Relaxed structures: P-6m2 WC(10-11) on Fm-3m InTe(111)

6 cells of WC(10-11) on 4 of InTe(111), with [10-1-2] along [1-21]; the film is strained by +0.6% and +0.2% in the plane and −0.1% along its normal. The learned potential PET-MAD placed the film on the substrate, for up to three pairs of terminations. DFT then relaxed up to 6 Å on each side of the interface, with the rest of the substrate held and the rest of the film rigid, and the same atoms of each slab alone.

The interface (42 C, 16 In, 16 Te and 42 W atoms), relaxed in r2SCAN+rVV10:
116
Lattice="0 7.5903 0 -8.7645 0 0 0 0 40.32" pbc="T T F"
Te -6.576 1.25 6.91
Te -2.194 1.25 6.91
Te -4.385 5.045 6.91
Te -0.003 5.045 6.91
In -6.574 3.779 8.291
In -2.191 3.779 8.291
In -4.383 7.574 8.291
In 0 7.574 8.291
Te -4.384 2.534 10.387
Te -0.002 2.534 10.387
Te -6.575 6.329 10.387
Te -2.193 6.329 10.387
In -6.573 1.265 12.052
In -2.191 1.265 12.052
In -4.382 5.06 12.052
In 0 5.06 12.052
Te -4.382 0 13.841
Te 0 0 13.841
Te -6.573 3.795 13.841
Te -2.191 3.795 13.841
In -4.401 2.556 15.405
In -6.498 6.215 15.783
In -8.609 2.384 15.859
In -0.895 5.509 16.125
Te -3.708 5.086 17.377
Te -5.851 1.239 17.599
Te -1.588 0.588 19.32
Te -8.641 4.246 19.377
In -2.872 3.308 19.589
In -4.381 6.792 19.647
In -7.428 6.87 19.719
In -5.856 2.858 19.906
W -5.893 0.485 21.877
W -2.966 0.512 21.863
W -0.069 0.54 21.879
W -7.334 4.313 21.902
W -4.414 4.311 21.882
W -1.467 4.333 21.873
C -7.333 2.105 22.131
C -2.959 5.917 22.137
C -4.434 2.09 22.154
C -1.499 2.171 22.178
C -5.891 5.881 22.173
C -0.041 5.969 22.174
W -5.883 2.627 23.687
W -2.958 2.634 23.684
W -0.043 2.639 23.695
W -7.352 6.427 23.701
W -4.416 6.425 23.691
W -1.501 6.436 23.695
C -5.881 0.462 23.998
C -2.961 0.466 24.002
C -0.04 0.471 24.016
C -7.345 4.261 24.019
C -4.421 4.26 24.001
C -1.501 4.265 24.01
W -7.343 0.966 25.59
W -4.42 0.965 25.585
W -1.501 0.966 25.585
W -5.881 4.759 25.588
W -2.96 4.76 25.588
W -0.043 4.76 25.588
C -5.88 2.579 25.883
C -2.96 2.583 25.88
C -0.041 2.58 25.887
C -7.345 6.377 25.887
C -4.421 6.375 25.884
C -1.501 6.376 25.887
W -7.343 3.089 27.458
W -4.422 3.089 27.458
W -1.5 3.089 27.458
W -5.883 6.884 27.458
W -2.961 6.884 27.458
W -0.039 6.884 27.458
C -7.343 0.912 27.771
C -4.422 0.912 27.771
C -1.5 0.912 27.771
C -5.883 4.707 27.771
C -2.961 4.707 27.771
C -0.039 4.707 27.771
W -5.883 1.421 29.346
W -2.961 1.421 29.346
W -0.039 1.421 29.346
W -7.343 5.216 29.346
W -4.422 5.216 29.346
W -1.5 5.216 29.346
C -7.345 3.034 29.65
C -4.423 3.034 29.65
C -1.502 3.034 29.65
C -5.884 6.829 29.65
C -2.962 6.829 29.65
C -0.041 6.829 29.65
W -5.883 3.547 31.25
W -2.962 3.547 31.25
W -0.04 3.547 31.25
W -7.344 7.342 31.25
W -4.423 7.342 31.25
W -1.501 7.342 31.25
C -5.883 1.377 31.542
C -2.962 1.377 31.542
C -0.04 1.377 31.542
C -7.344 5.172 31.542
C -4.422 5.172 31.542
C -1.501 5.172 31.542
W -7.341 1.921 33.095
W -4.42 1.921 33.095
W -1.498 1.921 33.095
W -5.88 5.717 33.095
W -2.959 5.717 33.095
W -0.037 5.717 33.095
C -5.885 3.465 33.38
C -2.964 3.465 33.38
C -0.042 3.465 33.38
C -7.346 7.26 33.38
C -4.424 7.26 33.38
C -1.503 7.26 33.38

The strained slab of P-6m2 WC(10-11) alone (42 C and 42 W atoms), relaxed in r2SCAN+rVV10:
84
Lattice="0 7.5903 0 -8.7645 0 0 0 0 25.6" pbc="T T F"
W -5.873 0.585 7.055
W -2.952 0.585 7.055
W -0.03 0.585 7.055
W -7.334 4.38 7.055
W -4.413 4.38 7.055
W -1.491 4.38 7.055
C -7.334 2.186 7.295
C -4.413 2.186 7.295
C -1.491 2.186 7.295
C -5.873 5.981 7.295
C -2.952 5.981 7.295
C -0.03 5.981 7.295
W -5.873 2.689 8.862
W -2.952 2.689 8.862
W -0.03 2.689 8.862
W -7.334 6.484 8.862
W -4.413 6.484 8.862
W -1.491 6.484 8.862
C -5.873 0.519 9.143
C -2.952 0.519 9.143
C -0.03 0.519 9.143
C -7.334 4.314 9.143
C -4.413 4.314 9.143
C -1.491 4.314 9.143
W -7.334 1.024 10.737
W -4.413 1.024 10.737
W -1.491 1.024 10.737
W -5.873 4.819 10.737
W -2.952 4.819 10.737
W -0.03 4.819 10.737
C -5.873 2.638 11.044
C -2.952 2.638 11.044
C -0.03 2.638 11.044
C -7.334 6.433 11.044
C -4.413 6.433 11.044
C -1.491 6.433 11.044
W -7.334 3.148 12.612
W -4.413 3.148 12.612
W -1.491 3.148 12.612
W -5.873 6.943 12.612
W -2.952 6.943 12.612
W -0.03 6.943 12.612
C -7.334 0.972 12.926
C -4.413 0.972 12.926
C -1.491 0.972 12.926
C -5.873 4.767 12.926
C -2.952 4.767 12.926
C -0.03 4.767 12.926
W -5.873 1.481 14.501
W -2.952 1.481 14.501
W -0.03 1.481 14.501
W -7.334 5.276 14.501
W -4.413 5.276 14.501
W -1.491 5.276 14.501
C -7.336 3.093 14.805
C -4.414 3.093 14.805
C -1.493 3.093 14.805
C -5.875 6.888 14.805
C -2.953 6.888 14.805
C -0.032 6.888 14.805
W -5.874 3.606 16.405
W -2.953 3.606 16.405
W -0.031 3.606 16.405
W -7.335 7.401 16.405
W -4.413 7.401 16.405
W -1.492 7.401 16.405
C -5.874 1.436 16.697
C -2.953 1.436 16.697
C -0.031 1.436 16.697
C -7.335 5.231 16.697
C -4.413 5.231 16.697
C -1.492 5.231 16.697
W -7.332 1.981 18.249
W -4.411 1.981 18.249
W -1.489 1.981 18.249
W -5.872 5.776 18.249
W -2.95 5.776 18.249
W -0.029 5.776 18.249
C -5.876 3.525 18.535
C -2.955 3.525 18.535
C -0.033 3.525 18.535
C -7.337 7.32 18.535
C -4.415 7.32 18.535
C -1.494 7.32 18.535

The interface (42 C, 16 In, 16 Te and 42 W atoms), relaxed in r2SCAN+rVV10:
116
Lattice="0 7.5903 0 -8.7645 0 0 0 0 40.32" pbc="T T F"
In -8.758 2.531 6.833
In -4.376 2.531 6.833
In -6.567 6.326 6.833
In -2.185 6.326 6.833
Te -6.573 1.264 8.778
Te -2.19 1.264 8.778
Te -4.382 5.059 8.778
Te 0.001 5.059 8.778
In -6.572 3.793 10.579
In -2.189 3.793 10.579
In -8.763 7.588 10.579
In -4.38 7.588 10.579
Te -4.382 2.53 12.405
Te 0 2.53 12.405
Te -6.573 6.325 12.405
Te -2.191 6.325 12.405
In -6.573 1.265 14.194
In -2.191 1.265 14.194
In -4.382 5.06 14.194
In 0 5.06 14.194
Te -0.001 7.493 15.926
Te -6.577 3.77 15.963
Te -2.192 3.768 15.962
Te -4.383 7.588 15.961
In -4.386 2.617 17.715
In -6.552 6.319 17.788
In -2.217 6.316 17.788
In -0.006 2.36 18.018
Te -0.001 5.09 19.324
Te -6.197 1.121 19.599
Te -2.582 1.119 19.599
Te -4.389 4.93 19.609
W -4.391 1.471 21.907
W -7.379 1.519 21.995
W -1.403 1.519 21.995
W -5.893 5.277 21.974
W -2.889 5.277 21.975
W -0.009 5.332 21.985
C -5.873 3.116 22.264
C -2.909 3.116 22.264
C -0.009 3.115 22.269
C -7.33 6.9 22.277
C -4.391 6.91 22.26
C -1.452 6.9 22.277
W -7.31 3.615 23.804
W -4.391 3.598 23.766
W -1.472 3.615 23.804
W -5.848 7.409 23.777
W -2.934 7.409 23.778
W -0.009 7.406 23.813
C -4.391 1.445 24.081
C -7.303 1.451 24.122
C -1.48 1.451 24.123
C -5.839 5.244 24.095
C -2.943 5.244 24.095
C -0.009 5.244 24.142
W -5.848 1.94 25.68
W -2.934 1.94 25.68
W -0.009 1.943 25.695
W -7.312 5.739 25.69
W -4.391 5.735 25.678
W -1.47 5.739 25.69
C -7.31 3.561 25.993
C -4.391 3.56 25.976
C -1.472 3.561 25.993
C -5.849 7.355 25.983
C -2.933 7.355 25.983
C -0.009 7.354 25.998
W -7.313 0.271 27.557
W -4.391 0.271 27.557
W -1.47 0.271 27.557
W -5.852 4.066 27.557
W -2.931 4.066 27.557
W -0.009 4.066 27.557
C -5.852 1.889 27.871
C -2.931 1.889 27.871
C -0.009 1.889 27.871
C -7.313 5.685 27.871
C -4.391 5.685 27.871
C -1.47 5.685 27.871
W -7.313 2.398 29.446
W -4.391 2.398 29.446
W -1.47 2.398 29.446
W -5.852 6.194 29.446
W -2.931 6.194 29.446
W -0.009 6.194 29.446
C -7.314 0.216 29.75
C -4.393 0.216 29.75
C -1.471 0.216 29.75
C -5.854 4.011 29.75
C -2.932 4.011 29.75
C -0.011 4.011 29.75
W -5.853 0.729 31.35
W -2.931 0.729 31.35
W -0.01 0.729 31.35
W -7.314 4.524 31.35
W -4.392 4.524 31.35
W -1.471 4.524 31.35
C -7.313 2.354 31.642
C -4.392 2.354 31.642
C -1.47 2.354 31.642
C -5.853 6.149 31.642
C -2.931 6.149 31.642
C -0.01 6.149 31.642
W -5.85 2.899 33.194
W -2.929 2.899 33.194
W -0.007 2.899 33.194
W -7.311 6.694 33.194
W -4.389 6.694 33.194
W -1.468 6.694 33.194
C -5.855 0.647 33.48
C -2.933 0.647 33.48
C -0.012 0.647 33.48
C -7.316 4.442 33.48
C -4.394 4.442 33.48
C -1.472 4.442 33.48
